Relaxed structures from a DFT study of SiHCl3 adsorbed on a free sheet of graphene

They can include metastable forms and reference structures, such as a clean host or a free molecule. Learned potentials proposed many of the starting structures, and made any amorphous part.

A slab (C50Cl3HSi), relaxed in r2SCAN+rVV10 with the first atom held:
55
Lattice="12.2736 0 0 -6.1368 10.6293 0 0 0 21" pbc="T T F"
C 0 0 5.001
C 2.454 0 5.004
C 4.909 -0.001 5.009
C 7.364 0 5.007
C 9.819 0 5
C 0 1.417 4.982
C 2.454 1.417 4.993
C 4.909 1.417 5.006
C 7.364 1.417 5.003
C 9.819 1.417 4.984
C -1.227 2.125 4.974
C 1.227 2.126 4.977
C 3.682 2.125 4.999
C 6.137 2.125 5.006
C 8.592 2.125 4.992
C -1.227 3.542 4.974
C 1.227 3.542 4.971
C 3.682 3.543 4.997
C 6.137 3.542 5.006
C 8.592 3.542 4.993
C -2.455 4.251 4.983
C 0 4.251 4.974
C 2.454 4.251 4.986
C 4.909 4.251 5.005
C 7.364 4.251 5.003
C -2.455 5.668 4.99
C 0 5.668 4.988
C 2.455 5.668 4.997
C 4.909 5.668 5.008
C 7.364 5.668 5.006
C -3.682 6.377 5.003
C -1.227 6.377 4.993
C 1.227 6.377 4.998
C 3.682 6.377 5.007
C 6.137 6.377 5.011
C -3.682 7.794 5.009
C -1.227 7.794 5.005
C 1.227 7.794 5.006
C 3.682 7.794 5.011
C 6.137 7.794 5.014
C -4.91 8.503 5.012
C -2.455 8.503 5.008
C 0 8.503 5.008
C 2.455 8.503 5.01
C 4.909 8.503 5.013
C -4.91 9.92 5.007
C -2.455 9.92 5.009
C 0 9.92 5.01
C 2.455 9.92 5.007
C 4.91 9.921 5.007
Cl 10.483 1.654 8.43
Cl 1.177 3.14 8.402
Cl -1.588 4.973 8.391
Si -0.734 3.263 9.077
H -0.735 3.28 10.542

A slab (C50Cl3HSi), relaxed in r2SCAN+rVV10 with the first atom held:
55
Lattice="12.2736 0 0 -6.1368 10.6293 0 0 0 21" pbc="T T F"
C 0 0 5.001
C 2.455 0 5.005
C 4.909 0 5.01
C 7.364 0 5.011
C 9.819 0 5.008
C 0 1.417 4.994
C 2.455 1.417 4.997
C 4.91 1.417 5.01
C 7.364 1.417 5.014
C 9.819 1.417 5.007
C -1.227 2.126 4.997
C 1.227 2.126 4.984
C 3.682 2.126 5
C 6.137 2.126 5.013
C 8.592 2.126 5.012
C -1.227 3.543 4.989
C 1.227 3.543 4.968
C 3.682 3.543 4.989
C 6.137 3.543 5.011
C 8.592 3.543 5.011
C -2.454 4.252 5
C 0 4.252 4.97
C 2.455 4.252 4.969
C 4.909 4.252 5.001
C 7.364 4.252 5.013
C -2.454 5.669 4.998
C 0 5.669 4.968
C 2.455 5.668 4.971
C 4.909 5.669 5
C 7.364 5.669 5.012
C -3.682 6.377 5.008
C -1.227 6.377 4.984
C 1.227 6.377 4.968
C 3.682 6.377 4.989
C 6.137 6.377 5.009
C -3.682 7.795 5.008
C -1.227 7.794 4.996
C 1.227 7.794 4.985
C 3.682 7.794 4.998
C 6.137 7.795 5.008
C -4.91 8.503 5.009
C -2.455 8.503 5.006
C 0 8.503 4.997
C 2.454 8.503 4.997
C 4.909 8.503 5.006
C -4.909 9.921 5.005
C -2.455 9.921 5.009
C 0 9.92 5.008
C 2.455 9.92 5.007
C 4.909 9.92 5.005
Cl 2.011 3.514 8.412
Cl -0.812 5.261 8.399
Cl 2.115 6.834 8.388
Si 1.104 5.209 9.069
H 1.104 5.22 10.535

A slab (C50Cl3HSi), relaxed in r2SCAN+rVV10 with the first atom held:
55
Lattice="12.2736 0 0 -6.1368 10.6293 0 0 0 21" pbc="T T F"
C 0 0 5.001
C 2.455 0 5.012
C 4.91 0 5.015
C 7.364 0.001 5.012
C 9.819 0 5.002
C 0 1.417 5
C 2.455 1.417 5.011
C 4.91 1.418 5.014
C 7.365 1.418 5.008
C 9.819 1.417 5
C -1.228 2.126 4.999
C 1.227 2.126 5.005
C 3.682 2.126 5.014
C 6.137 2.126 5.011
C 8.591 2.126 5
C -1.228 3.544 4.997
C 1.228 3.543 5.007
C 3.682 3.543 5.014
C 6.137 3.543 5.01
C 8.592 3.543 4.997
C -2.455 4.252 4.995
C 0 4.252 5.003
C 2.455 4.252 5.012
C 4.91 4.252 5.013
C 7.364 4.252 5.005
C -2.455 5.669 5.003
C 0 5.67 5.009
C 2.455 5.669 5.014
C 4.91 5.669 5.013
C 7.364 5.669 5.008
C -3.682 6.378 5.008
C -1.228 6.378 5.009
C 1.227 6.378 5.013
C 3.682 6.378 5.014
C 6.137 6.378 5.012
C -3.682 7.795 5.011
C -1.227 7.795 5.013
C 1.228 7.795 5.014
C 3.682 7.795 5.012
C 6.137 7.795 5.011
C -4.909 8.504 5.011
C -2.455 8.504 5.013
C 0 8.504 5.014
C 2.455 8.504 5.012
C 4.909 8.504 5.008
C -4.91 9.921 5.008
C -2.455 9.921 5.014
C 0 9.921 5.015
C 2.455 9.921 5.009
C 4.91 9.921 5.001
H 0.119 2.902 7.709
Cl 11.262 0.344 8.399
Cl 9.615 3.223 8.397
Si -0.844 2.351 8.669
Cl -0.197 2.722 10.557
